Relaxed structures from a DFT study of CO2 adsorbed on Mo(110) precovered with 5.3 C per nm²

They can include metastable forms and reference structures, such as a clean host or a free molecule. Learned potentials proposed many of the starting structures, and made any amorphous part.

A slab (C7Mo64O2), relaxed in rev-vdW-DF2 with the first 32 atoms held:
73
Lattice="10.9074 0 0 -3.6358 10.2836 0 0 0 22.5" pbc="T T F"
Mo 0 0 6
Mo 2.727 0 6
Mo 5.454 0 6
Mo 8.181 0 6
Mo -0.909 2.571 6
Mo 1.818 2.571 6
Mo 4.545 2.571 6
Mo 7.272 2.571 6
Mo -1.818 5.142 6
Mo 0.909 5.142 6
Mo 3.636 5.142 6
Mo 6.363 5.142 6
Mo -2.727 7.713 6
Mo 0 7.713 6
Mo 2.727 7.713 6
Mo 5.454 7.713 6
Mo 0.909 1.285 8.226
Mo 3.636 1.285 8.226
Mo 6.363 1.285 8.226
Mo 9.089 1.285 8.226
Mo 0 3.856 8.226
Mo 2.727 3.856 8.226
Mo 5.454 3.856 8.226
Mo 8.181 3.856 8.226
Mo -0.909 6.427 8.226
Mo 1.818 6.427 8.226
Mo 4.545 6.427 8.226
Mo 7.272 6.427 8.226
Mo -1.818 8.998 8.226
Mo 0.909 8.998 8.226
Mo 3.636 8.998 8.226
Mo 6.363 8.998 8.226
Mo 4.578 2.543 10.408
Mo -0.902 2.574 10.428
Mo 7.293 2.58 10.404
Mo 0.848 5.144 10.413
Mo 3.611 5.113 10.411
Mo 9.048 5.147 10.391
Mo 0.025 0.016 10.502
Mo 8.225 0.014 10.451
Mo 1.868 2.568 10.48
Mo 6.308 5.147 10.525
Mo -0.012 7.713 10.455
Mo 2.716 7.678 10.539
Mo 5.451 7.711 10.474
Mo 8.165 7.725 10.495
Mo -0.896 10.273 10.454
Mo 1.859 10.272 10.521
Mo 3.786 1.095 12.643
Mo 9.257 1.311 12.594
Mo 8.085 3.947 12.636
Mo 6.5 1.789 12.707
Mo 3.406 3.81 12.735
Mo -0.258 3.9 12.664
Mo 1.704 5.795 12.733
Mo -1.012 6.425 12.659
Mo 4.477 6.432 12.701
Mo 7.337 6.425 12.656
Mo -1.868 9.257 12.666
Mo 3.712 9.319 12.653
C 5.561 0.016 12.808
Mo 1.26 1.825 12.807
Mo 0.912 8.549 12.782
Mo 6.237 8.794 12.761
C 2.734 7.545 12.898
C 0.076 0.184 12.985
C 1.54 3.831 13.545
C 4.881 2.666 13.555
C -0.727 8.012 13.794
Mo 5.861 4.384 13.876
O 6.664 7.55 14.44
C 5.724 6.574 14.464
O 5.852 5.675 15.426

A slab (C7Mo64O2), relaxed in rev-vdW-DF2 with the first 32 atoms held:
73
Lattice="10.9074 0 0 -3.6358 10.2836 0 0 0 22.5" pbc="T T F"
Mo 0 0 6
Mo 2.727 0 6
Mo 5.454 0 6
Mo 8.181 0 6
Mo -0.909 2.571 6
Mo 1.818 2.571 6
Mo 4.545 2.571 6
Mo 7.272 2.571 6
Mo -1.818 5.142 6
Mo 0.909 5.142 6
Mo 3.636 5.142 6
Mo 6.363 5.142 6
Mo -2.727 7.713 6
Mo 0 7.713 6
Mo 2.727 7.713 6
Mo 5.454 7.713 6
Mo 0.909 1.285 8.226
Mo 3.636 1.285 8.226
Mo 6.363 1.285 8.226
Mo 9.089 1.285 8.226
Mo 0 3.856 8.226
Mo 2.727 3.856 8.226
Mo 5.454 3.856 8.226
Mo 8.181 3.856 8.226
Mo -0.909 6.427 8.226
Mo 1.818 6.427 8.226
Mo 4.545 6.427 8.226
Mo 7.272 6.427 8.226
Mo -1.818 8.998 8.226
Mo 0.909 8.998 8.226
Mo 3.636 8.998 8.226
Mo 6.363 8.998 8.226
Mo 4.563 2.534 10.417
Mo 7.269 2.549 10.375
Mo 3.619 5.109 10.411
Mo 0.853 5.157 10.438
Mo 9.059 5.155 10.419
Mo 0.003 7.75 10.366
Mo 0.006 0.027 10.499
Mo 8.219 0.002 10.463
Mo -0.911 2.592 10.469
Mo 1.849 2.575 10.467
Mo 6.325 5.135 10.543
Mo 2.738 7.678 10.533
Mo 5.464 7.702 10.493
Mo 8.153 7.733 10.494
Mo -0.914 10.265 10.45
Mo 1.839 10.272 10.512
Mo 9.276 1.284 12.585
Mo -0.868 6.568 12.596
Mo -1.858 9.166 12.559
Mo 3.762 1.052 12.661
Mo 6.447 1.745 12.715
Mo 3.399 3.771 12.73
Mo 7.948 3.795 12.69
Mo 4.497 6.407 12.71
Mo 7.418 6.445 12.706
Mo 0.942 8.511 12.665
Mo 3.706 9.298 12.659
Mo 1.232 1.803 12.785
Mo -0.339 3.956 12.794
Mo 1.704 5.748 12.77
Mo 6.224 8.767 12.788
C 1.892 10.252 12.813
C 2.735 7.507 12.909
C 0.106 0.127 12.952
C 1.518 3.763 13.546
C 4.831 2.609 13.603
C 9.008 5.2 13.62
Mo 5.784 4.32 13.937
C 5.744 6.559 14.475
O 6.653 7.559 14.489
O 5.85 5.667 15.442
